Relaxed crystal structures

Mo11TcGe12Si12 (Amm2), relaxed in r2SCAN:
{"group": "Amm2", "cell": {"a": 9.216, "b": 13.838, "c": 7.986}, "sites": [["Tc", "2a", 0, 0, 0.2554], ["Mo", "2b", 0.5, 0, 0.2539], ["Mo", "4d", 0, 0.3338, 0.2541], ["Mo", "4e", 0.5, 0.3328, 0.254], ["Mo", "4c", 0.2494, 0, 0.746], ["Mo", "8f", 0.2484, 0.3343, 0.7464], ["Si", "2a", 0, 0, 0.5863], ["Si", "2b", 0.5, 0, 0.5867], ["Si", "4d", 0, 0.3334, 0.5867], ["Si", "4e", 0.5, 0.3335, 0.5867], ["Si", "4c", 0.2502, 0, 0.4136], ["Si", "8f", 0.2499, 0.3334, 0.4139], ["Ge", "2a", 0, 0, 0.9131], ["Ge", "2b", 0.5, 0, 0.9127], ["Ge", "4d", 0, 0.3331, 0.9135], ["Ge", "4e", 0.5, 0.3335, 0.9134], ["Ge", "4c", 0.2502, 0, 0.0866], ["Ge", "8f", 0.2501, 0.3332, 0.087]]}

Mo7TcGe8Si8 (I4mm), relaxed in r2SCAN:
{"group": "I4mm", "cell": {"a": 6.508, "c": 16.032}, "sites": [["Tc", "2a", 0, 0, 0.1185], ["Mo", "2a", 0, 0, 0.6206], ["Mo", "4b", 0, 0.5, 0.1208], ["Mo", "8c", 0.2501, 0.2501, 0.3795], ["Si", "2a", 0, 0, 0.4597], ["Si", "2a", 0, 0, 0.9597], ["Si", "4b", 0, 0.5, 0.4599], ["Si", "8c", 0.2505, 0.2505, 0.0402], ["Ge", "2a", 0, 0, 0.2974], ["Ge", "2a", 0, 0, 0.7967], ["Ge", "4b", 0, 0.5, 0.2966], ["Ge", "8c", 0.2497, 0.2497, 0.2034]]}

Mo8Ge8Si7As (I4mm), relaxed in r2SCAN:
{"group": "I4mm", "cell": {"a": 6.54, "c": 16.099}, "sites": [["Mo", "2a", 0, 0, 0.1185], ["Mo", "2a", 0, 0, 0.6186], ["Mo", "4b", 0, 0.5, 0.1177], ["Mo", "8c", 0.2502, 0.2502, 0.377], ["As", "2a", 0, 0, 0.4566], ["Si", "2a", 0, 0, 0.9561], ["Si", "4b", 0, 0.5, 0.4574], ["Si", "8c", 0.2441, 0.2441, 0.0391], ["Ge", "2a", 0, 0, 0.2897], ["Ge", "2a", 0, 0, 0.7936], ["Ge", "4b", 0, 0.5, 0.2942], ["Ge", "8c", 0.2516, 0.2516, 0.2008]]}

Mo7MnGe8Si8 (I4mm), relaxed in r2SCAN:
{"group": "I4mm", "cell": {"a": 6.495, "c": 16.003}, "sites": [["Mn", "2a", 0, 0, 0.1179], ["Mo", "2a", 0, 0, 0.6209], ["Mo", "4b", 0, 0.5, 0.1208], ["Mo", "8c", 0.2503, 0.2503, 0.3795], ["Si", "2a", 0, 0, 0.4604], ["Si", "2a", 0, 0, 0.9604], ["Si", "4b", 0, 0.5, 0.4603], ["Si", "8c", 0.2475, 0.2475, 0.0408], ["Ge", "2a", 0, 0, 0.2978], ["Ge", "2a", 0, 0, 0.7956], ["Ge", "4b", 0, 0.5, 0.296], ["Ge", "8c", 0.2458, 0.2458, 0.2021]]}

MoGeSi (P4/mmm), relaxed in r2SCAN:
{"group": "P4/mmm", "cell": {"a": 3.26, "c": 8.008}, "sites": [["Mo", "1a", 0, 0, 0], ["Mo", "1d", 0.5, 0.5, 0.5], ["Si", "2h", 0.5, 0.5, 0.1592], ["Ge", "2g", 0, 0, 0.3334]]}

Mo5TcGe6Si6 (P2/c), relaxed in r2SCAN:
{"group": "P2/c", "cell": {"a": 6.504, "b": 8.018, "c": 10.281, "beta": 108.44}, "sites": [["Tc", "2e", 0, 0.237, 0.25], ["Mo", "2f", 0.5, 0.2413, 0.25], ["Mo", "4g", 0.1649, 0.2411, 0.5822], ["Mo", "4g", 0.6679, 0.2408, 0.5839], ["Si", "2e", 0, 0.9198, 0.25], ["Si", "2f", 0.5, 0.9199, 0.25], ["Si", "4g", 0.1666, 0.92, 0.5828], ["Si", "4g", 0.6663, 0.9195, 0.5829], ["Ge", "2e", 0, 0.5941, 0.25], ["Ge", "2f", 0.5, 0.5932, 0.25], ["Ge", "4g", 0.1666, 0.5929, 0.5837], ["Ge", "4g", 0.667, 0.5935, 0.5834]]}

Mo5TcGe6Si6 (P2/c), relaxed in r2SCAN:
{"group": "P2/c", "cell": {"a": 6.836, "b": 7.642, "c": 10.82, "beta": 108.41}, "sites": [["Tc", "2e", 0, 0.2407, 0.25], ["Mo", "2f", 0.5, 0.2465, 0.25], ["Mo", "4g", 0.1653, 0.2459, 0.584], ["Mo", "4g", 0.6686, 0.2456, 0.584], ["Si", "4g", 0.2501, 0.0003, 0.2499], ["Si", "4g", 0.4165, 0, 0.5832], ["Si", "4g", 0.9167, 0.9993, 0.5831], ["Ge", "2e", 0, 0.6022, 0.25], ["Ge", "2f", 0.5, 0.6041, 0.25], ["Ge", "4g", 0.1664, 0.6036, 0.5834], ["Ge", "4g", 0.667, 0.6051, 0.5832]]}

Mo5TcGe6Si6 (Cmm2), relaxed in r2SCAN:
{"group": "Cmm2", "cell": {"a": 6.834, "b": 20.543, "c": 7.642}, "sites": [["Tc", "4e", 0, 0.084, 0.2407], ["Mo", "4e", 0, 0.2499, 0.2459], ["Mo", "4e", 0, 0.4168, 0.2461], ["Mo", "4d", 0.2464, 0, 0.7544], ["Mo", "8f", 0.2482, 0.1661, 0.754], ["Si", "2a", 0, 0, 0.0025], ["Si", "2b", 0, 0.5, -0.0003], ["Si", "4e", 0, 0.1668, 0], ["Si", "4e", 0, 0.3332, -0.0002], ["Si", "8f", 0.25, 0.0834, 0], ["Si", "4c", 0.25, 0.25, -0.0005], ["Ge", "4e", 0, 0.0834, 0.6012], ["Ge", "4e", 0, 0.2501, 0.605], ["Ge", "4e", 0, 0.4168, 0.6049], ["Ge", "4d", 0.2488, 0, 0.3954], ["Ge", "8f", 0.25, 0.1669, 0.3962]]}

Mo2TcGe3Si3 (Cmme), relaxed in r2SCAN:
{"group": "Cmme", "cell": {"a": 14.507, "b": 4.838, "c": 7.608}, "sites": [["Tc", "4g", 0, 0.25, 0.2398], ["Mo", "8n", 0.3338, 0.25, 0.2465], ["Si", "4a", 0.25, 0, 0], ["Si", "8h", 0.0834, 0, 0], ["Ge", "4g", 0, 0.25, 0.6042], ["Ge", "8n", 0.334, 0.25, 0.604]]}

Mo2TcGe3Si3 (Pnma), relaxed in r2SCAN:
{"group": "Pnma", "cell": {"a": 6.231, "b": 10.13, "c": 8.388}, "sites": [["Tc", "4c", 0.258, 0.25, 0.3377], ["Mo", "8d", 0.2539, 0.5842, 0.3331], ["Ge", "4c", 0.0693, 0.25, 0.6287], ["Ge", "8d", 0.0668, 0.585, 0.6302], ["Si", "4c", 0.13, 0.25, 0.0468], ["Si", "8d", 0.1297, 0.5836, 0.0404]]}

Mo2TcGe3Si3 (P212121), relaxed in r2SCAN:
{"group": "P2_12_12_1", "cell": {"a": 6.228, "b": 10.13, "c": 8.394}, "sites": [["Tc", "4a", 0.2567, 0.5829, 0.0857], ["Mo", "4a", 0.2543, 0.2498, 0.0839], ["Mo", "4a", 0.2553, 0.9173, 0.0845], ["Ge", "4a", 0.0668, 0.2502, 0.3798], ["Ge", "4a", 0.0679, 0.5826, 0.3808], ["Ge", "4a", 0.0682, 0.9171, 0.3777], ["Si", "4a", 0.13, 0.2501, 0.7907], ["Si", "4a", 0.1306, 0.5833, 0.7938], ["Si", "4a", 0.1292, 0.9168, 0.7927]]}

MoTcGe2Si2 (P21/c), relaxed in r2SCAN:
{"group": "P2_1/c", "cell": {"a": 6.7, "b": 8.36, "c": 6.27, "beta": 90.04}, "sites": [["Tc", "4e", 0.1207, 0.3413, 0.2586], ["Mo", "4e", 0.6288, 0.3339, 0.2541], ["Ge", "4e", 0.1209, 0.6312, 0.0669], ["Ge", "4e", 0.6286, 0.6313, 0.0664], ["Si", "4e", 0.1241, 0.05, 0.1293], ["Si", "4e", 0.6258, 0.0414, 0.1295]]}

Mo4Tc4Ge8Si8H (P1), no spin, relaxed in r2SCAN:
{"group": "P1", "cell": {"a": 6.706, "b": 8.361, "c": 6.335, "alpha": 90.4, "beta": 90.1, "gamma": 89.96}, "sites": [["Tc", "1a", 0.1207, 0.3413, 0.2586], ["Tc", "1a", 0.8794, 0.8412, 0.1975], ["Tc", "1a", 0.8755, 0.6553, 0.7441], ["Tc", "1a", 0.1203, 0.1549, 0.7148], ["Mo", "1a", 0.6275, 0.3357, 0.2369], ["Mo", "1a", 0.3715, 0.8359, 0.2157], ["Mo", "1a", 0.3736, 0.6666, 0.7289], ["Mo", "1a", 0.6283, 0.1667, 0.7276], ["Ge", "1a", 0.1243, 0.6239, 0.0568], ["Ge", "1a", 0.8714, 0.1303, 0.4022], ["Ge", "1a", 0.8844, 0.36, 0.9223], ["Ge", "1a", 0.119, 0.8852, 0.5164], ["Ge", "1a", 0.6246, 0.6264, 0.0522], ["Ge", "1a", 0.3775, 0.1312, 0.4047], ["Ge", "1a", 0.3648, 0.3623, 0.9191], ["Ge", "1a", 0.6367, 0.8638, 0.5357], ["Si", "1a", 0.1243, 0.0592, 0.0921], ["Si", "1a", 0.8726, 0.5575, 0.3623], ["Si", "1a", 0.8758, 0.9531, 0.8387], ["Si", "1a", 0.1214, 0.4471, 0.6197], ["Si", "1a", 0.6251, 0.0427, 0.0973], ["Si", "1a", 0.375, 0.5428, 0.3591], ["Si", "1a", 0.3735, 0.9599, 0.8412], ["Si", "1a", 0.627, 0.4591, 0.6159], ["H", "1a", 0.1147, 0.6894, 0.6327]]}
